Relaxed surfaces of Cd2Zn2TeSe3 (C2)

Miller indices refer to the conventional cell with roughly a = 13.4 Å, b = 6.1 Å, c = 6.1 Å, beta = 116.6°. A slab's termination, or an adsorbate's site, needn't be the most stable one. Unless it was free, the lattice is the bulk crystal's, which may come from another functional.

A (30-1) slab (10 Cd, 15 Se, 5 Te and 10 Zn atoms), relaxed in r2SCAN+rVV10:
40
Lattice="5.9572 0 0 0 16.8151 0 0 0 22.9239" pbc="T T F"
Te 1.696 16.806 6.861
Se 1.626 12.699 6.993
Se 1.337 8.479 7.125
Se 1.462 3.984 7.229
Cd 2.547 6.278 7.677
Zn 2.816 2.112 7.783
Cd 2.766 10.519 7.782
Zn 2.748 14.648 7.753
Cd 0.157 12.607 9.178
Cd 0.211 16.769 9.229
Se 4.633 2.128 9.323
Zn 0.211 4.051 9.307
Te 4.784 6.278 9.284
Zn 0.287 8.472 9.312
Se 4.504 14.702 9.374
Se 4.697 10.377 9.498
Se 1.632 8.465 11.401
Cd 3.067 2.043 11.456
Se 1.44 4.136 11.462
Cd 3.067 6.228 11.468
Zn 3.229 10.346 11.464
Te 1.797 12.543 11.462
Zn 3.229 14.741 11.46
Se 1.632 16.621 11.522
Se 4.697 14.71 13.426
Se 4.504 10.385 13.549
Te 4.784 1.994 13.64
Zn 0.211 4.22 13.617
Se 4.633 6.144 13.601
Zn 0.287 16.615 13.612
Cd 0.211 8.317 13.694
Cd 0.157 12.479 13.746
Zn 2.816 6.159 15.141
Cd 2.766 14.568 15.142
Cd 2.547 1.994 15.247
Zn 2.748 10.438 15.171
Se 1.462 4.287 15.695
Se 1.337 16.607 15.799
Se 1.626 12.387 15.931
Te 1.696 8.28 16.063

A (101) slab (10 Cd, 15 Se, 5 Te and 10 Zn atoms), relaxed in r2SCAN+rVV10:
40
Lattice="5.9572 0 0 0 16.6662 0 0 0 23.0027" pbc="T T F"
Te 1.78 4.227 6.889
Se 1.566 16.586 6.995
Se 1.48 12.51 7.115
Se 1.614 8.63 7.216
Cd 0.294 2.056 7.688
Cd 0.378 6.426 7.744
Zn 0.52 14.589 7.707
Zn 0.372 10.553 7.869
Zn 2.926 4.276 9.245
Zn 2.979 8.45 9.206
Cd 2.832 0.154 9.297
Se 4.263 6.352 9.309
Se 4.45 10.419 9.334
Cd 2.797 12.502 9.392
Te 4.58 14.649 9.429
Se 4.399 2.299 9.478
Se 1.483 4.189 11.279
Zn 0.012 2.211 11.375
Cd 5.832 6.313 11.426
Se 1.327 0.137 11.501
Te 1.66 8.47 11.501
Cd 5.832 10.628 11.576
Zn 0.012 14.73 11.628
Se 1.483 12.752 11.723
Se 4.399 14.642 13.525
Te 4.58 2.291 13.574
Cd 2.797 4.439 13.611
Cd 2.832 0.121 13.706
Se 4.45 6.522 13.668
Se 4.263 10.589 13.694
Zn 2.979 8.491 13.796
Zn 2.926 12.665 13.758
Zn 0.372 6.387 15.134
Zn 0.52 2.352 15.296
Cd 0.378 10.515 15.259
Cd 0.294 14.885 15.315
Se 1.614 8.311 15.787
Se 1.48 4.43 15.888
Se 1.566 0.355 16.008
Te 1.78 12.713 16.114

A (210) slab (10 Cd, 15 Se, 5 Te and 10 Zn atoms), relaxed in r2SCAN+rVV10 with the first 8 atoms held:
40
Lattice="5.9669 0 0 0.1044 16.7267 0 0 0 22.9547" pbc="T T F"
Cd 1.642 7.181 11.389
Se 3.088 9.359 11.371
Cd 1.498 3.067 11.458
Se 3.214 5.066 11.482
Se 2.961 13.429 11.48
Zn 1.563 15.44 11.475
Te 3.036 0.78 11.583
Zn 1.681 11.343 11.561
Te 3.221 4.962 7.047
Se 3.198 13.716 6.967
Se 2.916 0.892 7.079
Se 3.342 9.258 7.138
Cd 1.851 7.238 7.743
Cd 2.139 11.477 7.657
Zn 1.889 2.911 7.796
Zn 2.009 15.59 7.796
Cd 4.503 0.935 9.176
Se 0.028 3.114 9.281
Zn 4.501 5.083 9.331
Zn 4.448 9.198 9.292
Cd 4.472 13.568 9.26
Se 5.835 7.159 9.408
Se 0.251 15.561 9.408
Te 0.079 11.276 9.467
Se 0.246 11.334 13.543
Se 0.107 15.58 13.466
Se 5.852 2.933 13.574
Cd 4.499 9.305 13.646
Zn 4.449 4.948 13.651
Te 0.103 7.01 13.696
Cd 4.539 13.421 13.671
Zn 4.55 0.851 13.754
Cd 1.948 2.968 15.145
Zn 2.147 7.124 15.233
Zn 1.949 11.177 15.204
Cd 2.04 15.509 15.194
Se 3.306 0.878 15.833
Se 3.264 5.101 15.76
Se 3.085 9.203 15.871
Te 3.212 13.21 16.131

A (11-1) slab (6 Cd, 9 Se, 3 Te and 6 Zn atoms), relaxed in r2SCAN+rVV10 with the first 8 atoms held:
24
Lattice="7.2057 0 0 -2.3158 6.8689 0 0 0 25.1377" pbc="T T F"
Se 3.062 4.199 11.406
Zn 0.716 3.537 11.503
Cd 3.062 6.811 11.5
Te 0.742 0.938 11.62
Cd 4.355 3.379 13.524
Se -0.406 4.367 13.516
Se 4.232 0.755 13.732
Zn -0.393 6.808 13.712
Se 0.634 0.772 6.96
Te 3.324 4.322 7.071
Cd 0.928 3.191 7.777
Zn 3.49 6.778 7.805
Cd 1.821 0.014 9.171
Se 4.298 0.982 9.311
Zn 4.267 3.471 9.358
Se -0.599 4.262 9.574
Se 0.626 0.761 15.63
Zn 5.461 0.123 15.798
Cd 0.568 3.392 15.811
Te 3.176 4.369 15.849
Cd -0.08 6.583 17.391
Zn 4.749 3.159 17.46
Se 4.517 0.841 17.919
Se -0.412 4.129 18.148

A (100) slab (6 Cd, 9 Se, 3 Te and 6 Zn atoms), relaxed in r2SCAN+rVV10:
24
Lattice="5.9572 0 0 0 5.9669 0 0 0 31.9919" pbc="T T F"
Se 1.646 2.542 6.798
Cd 2.456 4.224 8.459
Zn 0.503 1.816 8.645
Te 4.653 3.14 9.954
Se 1.41 0.049 10.066
Cd 3.071 1.488 11.548
Zn 0.101 4.619 11.603
Se 1.581 3.204 12.978
Se 4.559 5.887 13.05
Zn 3.087 4.486 14.435
Cd 0.013 1.669 14.464
Te 1.719 0.104 15.996
Se 4.366 3.088 15.996
Cd 0.013 4.506 17.528
Zn 3.087 1.69 17.556
Se 4.559 0.289 18.942
Se 1.581 2.972 19.014
Zn 0.101 1.557 20.389
Cd 3.071 4.688 20.444
Se 1.41 0.16 21.926
Te 4.653 3.036 22.038
Zn 0.503 4.36 23.347
Cd 2.456 1.952 23.533
Se 1.646 3.634 25.194

A (11-1) slab (10 Cd, 15 Se, 5 Te and 10 Zn atoms), relaxed in r2SCAN+rVV10 with the first 16 atoms held:
40
Lattice="7.2057 0 0 -2.3158 6.8689 0 0 0 33.562" pbc="T T F"
Se 3.062 4.199 13.511
Zn 0.716 3.537 13.608
Cd 3.062 6.811 13.606
Te 0.742 0.938 13.725
Cd 4.355 3.379 15.629
Se -0.406 4.367 15.621
Se 4.232 0.755 15.837
Zn -0.393 6.808 15.817
Se 0.635 0.744 17.727
Zn 5.494 0.082 17.824
Cd 0.634 3.356 17.821
Te 3.205 4.352 17.941
Se 4.372 0.912 19.837
Cd -0.388 6.793 19.845
Zn 4.385 3.352 20.033
Se -0.511 4.169 20.053
Se -0.33 4.359 6.958
Se 4.316 0.654 7.162
Cd 4.674 3.174 7.589
Zn -0.136 6.603 7.73
Se 0.602 0.795 9.196
Zn 5.428 0.127 9.254
Cd 0.568 3.444 9.262
Te 3.16 4.398 9.519
Se 4.367 0.944 11.349
Cd -0.432 6.855 11.376
Zn 4.358 3.384 11.607
Se -0.532 4.201 11.59
Zn 0.77 3.482 22.017
Se 3.136 4.121 22.016
Cd 3.118 6.758 22.028
Te 0.824 0.876 22.227
Se -0.384 4.333 24.021
Se 4.284 0.699 24.293
Cd 4.349 3.376 24.294
Zn -0.362 6.758 24.428
Cd 1.052 3.078 25.78
Zn 3.56 6.58 25.779
Se 0.783 0.595 26.423
Te 3.342 4.225 26.765

A (30-1) slab (16 Cd, 24 Se, 8 Te and 16 Zn atoms), relaxed in r2SCAN+rVV10 with the first 20 atoms held:
64
Lattice="5.9572 0 0 0 16.8151 0 0 0 29.1729" pbc="T T F"
Cd 2.971 6.229 11.538
Se 1.564 16.637 11.568
Se 4.543 14.721 13.439
Te 4.689 2 13.545
Zn 0.128 4.195 13.538
Cd 5.95 8.314 13.469
Se 4.387 10.407 13.545
Cd 5.95 12.501 13.621
Zn 0.128 16.619 13.552
Se 4.543 6.094 13.651
Se 1.564 4.178 15.522
Zn 3.106 6.076 15.635
Te 1.71 8.271 15.628
Zn 3.106 10.467 15.621
Cd 2.971 14.586 15.552
Se 1.408 16.679 15.628
Cd 2.971 1.957 15.704
Se 1.564 12.365 15.734
Cd 5.95 4.042 17.635
Se 4.543 10.449 17.605
Te 1.576 16.81 6.881
Se 1.542 12.711 6.969
Se 1.238 8.49 7.06
Se 1.371 4.004 7.191
Cd 2.447 6.299 7.671
Zn 2.709 2.122 7.763
Cd 2.662 10.522 7.77
Zn 2.657 14.659 7.751
Cd 0.045 12.613 9.132
Zn 0.088 4.074 9.244
Zn 0.172 8.482 9.231
Se 4.534 2.135 9.296
Te 4.663 6.295 9.308
Cd 0.133 16.778 9.279
Se 4.41 14.717 9.376
Se 4.589 10.387 9.495
Se 1.543 8.46 11.304
Cd 2.935 2.079 11.414
Se 1.336 4.162 11.399
Te 1.693 12.561 11.417
Zn 3.098 10.36 11.47
Zn 3.126 14.746 11.459
Zn 0.147 12.341 17.714
Zn 0.119 16.726 17.703
Se 4.315 6.109 17.773
Cd 5.914 8.193 17.759
Te 4.672 14.526 17.756
Se 4.522 1.811 17.869
Se 1.61 16.7 19.678
Se 1.432 12.37 19.796
Zn 3.151 1.789 19.941
Te 1.684 3.976 19.865
Zn 3.067 6.198 19.929
Se 1.556 8.136 19.877
Cd 3.112 10.308 19.894
Cd 3.024 14.473 20.041
Zn 5.687 8.149 21.41
Zn 5.635 12.428 21.422
Cd 5.64 16.565 21.403
Cd 5.426 3.972 21.502
Se 4.349 6.268 21.982
Se 4.216 1.781 22.113
Se 4.52 14.376 22.204
Te 4.554 10.277 22.292

A (101) slab (16 Cd, 24 Se, 8 Te and 16 Zn atoms), relaxed in r2SCAN+rVV10 with the first 20 atoms held:
64
Lattice="5.9572 0 0 0 16.6662 0 0 0 29.3076" pbc="T T F"
Se 1.564 12.745 11.61
Zn 0.128 14.729 11.595
Zn 3.106 12.663 13.509
Se 4.543 14.647 13.495
Cd 2.971 0.095 13.595
Te 4.689 2.255 13.603
Cd 2.971 4.414 13.61
Se 4.387 10.588 13.603
Se 4.543 6.529 13.711
Zn 3.106 8.513 13.697
Zn 0.128 6.447 15.611
Se 1.564 8.431 15.596
Se 1.408 4.372 15.705
Cd 5.95 10.546 15.697
Te 1.71 12.706 15.705
Cd 5.95 14.865 15.712
Se 1.564 0.314 15.813
Zn 0.128 2.298 15.798
Zn 3.106 0.232 17.713
Se 4.543 2.216 17.698
Te 1.893 4.214 6.904
Se 1.557 12.503 7.034
Se 1.653 16.591 6.966
Se 1.724 8.61 7.183
Cd 0.389 2.054 7.705
Zn 0.613 14.583 7.666
Cd 0.49 6.414 7.753
Zn 0.476 10.538 7.818
Cd 2.948 0.157 9.249
Zn 3.105 8.432 9.161
Zn 3.033 4.271 9.26
Se 4.385 6.338 9.331
Se 4.559 10.41 9.293
Cd 2.903 12.492 9.289
Te 4.679 14.642 9.395
Se 4.509 2.299 9.512
Se 1.6 4.185 11.305
Se 1.429 0.131 11.447
Zn 0.137 2.213 11.409
Te 1.764 8.432 11.447
Cd 5.931 6.284 11.478
Cd 0.023 10.592 11.526
Cd 3.002 4.369 17.781
Cd 2.952 8.677 17.829
Te 4.743 6.529 17.86
Zn 3.116 12.747 17.898
Se 4.407 14.83 17.86
Se 4.579 10.775 18.002
Se 1.531 12.662 19.796
Te 1.7 0.318 19.912
Cd 5.882 2.469 20.019
Se 1.58 4.551 20.014
Se 1.406 8.623 19.976
Zn 0.054 10.689 20.048
Zn 0.127 6.529 20.146
Cd 5.927 14.804 20.059
Zn 3.455 4.422 21.489
Zn 3.592 0.378 21.641
Cd 3.468 8.547 21.554
Cd 3.367 12.907 21.602
Se 4.702 6.35 22.125
Se 4.536 2.457 22.273
Se 4.632 15.036 22.341
Te 4.872 10.746 22.404

A (210) slab (16 Cd, 24 Se, 8 Te and 16 Zn atoms), relaxed in r2SCAN+rVV10 with the first 20 atoms held:
64
Lattice="5.9669 0 0 0.1044 16.7267 0 0 0 29.2265" pbc="T T F"
Te 3.036 0.78 11.583
Zn 1.681 11.343 11.561
Cd 4.533 9.309 13.548
Cd 4.678 13.423 13.479
Se 0.157 15.6 13.462
Se 5.893 2.944 13.571
Zn 4.495 4.955 13.566
Se 0.283 11.308 13.572
Zn 4.612 0.858 13.652
Te 0.104 7.022 13.674
Cd 1.642 2.938 15.57
Se 3.088 5.115 15.552
Cd 1.602 15.551 15.639
Se 3.214 0.823 15.663
Zn 1.681 7.1 15.742
Se 2.961 9.185 15.661
Zn 1.563 11.197 15.656
Te 3.14 13.263 15.765
Se 0.157 11.357 17.643
Cd 4.678 9.18 17.661
Se 3.182 13.719 6.935
Te 3.249 4.965 6.987
Se 2.953 0.887 7.081
Se 3.382 9.265 7.093
Cd 2.159 11.466 7.647
Cd 1.897 7.245 7.714
Zn 1.932 2.915 7.775
Zn 2.019 15.598 7.8
Cd 4.522 0.945 9.193
Zn 4.563 5.09 9.245
Zn 4.494 9.194 9.238
Cd 4.48 13.574 9.209
Se 0.069 3.114 9.256
Se 5.886 7.164 9.386
Se 0.265 15.562 9.418
Te 0.096 11.286 9.458
Se 3.125 9.374 11.309
Se 3.281 5.062 11.398
Cd 1.675 7.174 11.4
Se 2.979 13.421 11.436
Cd 1.5 3.1 11.465
Zn 1.575 15.424 11.493
Cd 4.563 5.069 17.724
Zn 4.458 0.693 17.767
Se 0.335 7.072 17.806
Zn 4.732 13.37 17.812
Se 6.027 15.439 17.83
Te 0.122 2.749 17.902
Se 3.049 0.846 19.779
Se 3.302 13.322 19.815
Se 2.951 4.927 19.85
Cd 1.58 11.295 19.908
Zn 1.546 6.938 19.977
Te 3.162 9.003 19.982
Cd 1.637 15.404 20.022
Zn 1.639 2.852 20.065
Cd 5.004 4.962 21.436
Cd 4.999 0.787 21.495
Zn 5.208 9.116 21.52
Zn 4.996 13.167 21.484
Se 0.402 2.881 22.143
Se 0.349 7.093 22.075
Se 0.181 11.199 22.144
Te 0.265 15.2 22.455

A (11-1) slab (10 Cd, 15 Se, 5 Te and 10 Zn atoms), relaxed in r2SCAN+rVV10 with the first 16 atoms held:
40
Lattice="7.2057 0 0 -2.3158 6.8689 0 0 0 33.5692" pbc="T T F"
Cd 4.355 3.379 13.524
Se -0.406 4.367 13.516
Se 4.232 0.755 13.732
Zn -0.393 6.808 13.712
Se 0.635 0.744 15.621
Zn 5.494 0.082 15.719
Cd 0.634 3.356 15.716
Te 3.205 4.352 15.835
Se 4.372 0.912 17.732
Cd -0.388 6.793 17.74
Zn 4.385 3.352 17.928
Se -0.511 4.169 17.948
Se 3.097 4.157 19.837
Zn 0.751 3.495 19.935
Cd 3.097 6.769 19.932
Te 0.777 0.896 20.051
Se 0.667 0.743 6.921
Te 3.362 4.278 7.01
Cd 0.978 3.152 7.768
Zn 3.534 6.726 7.772
Cd -0.443 6.835 9.112
Se 4.346 0.933 9.283
Zn 4.323 3.418 9.285
Se -0.56 4.223 9.556
Se 3.093 4.158 11.318
Zn 0.736 3.525 11.528
Cd 3.075 6.786 11.512
Te 0.786 0.911 11.556
Cd 4.391 3.325 21.971
Se -0.35 4.32 21.979
Se 4.291 0.683 22.222
Zn -0.355 6.772 22.151
Se 0.678 0.704 24.088
Zn 5.523 0.054 24.286
Cd 0.628 3.334 24.271
Te 3.238 4.302 24.316
Zn 4.808 3.084 25.925
Cd -0.026 6.529 25.85
Se 4.573 0.771 26.403
Se -0.359 4.073 26.605
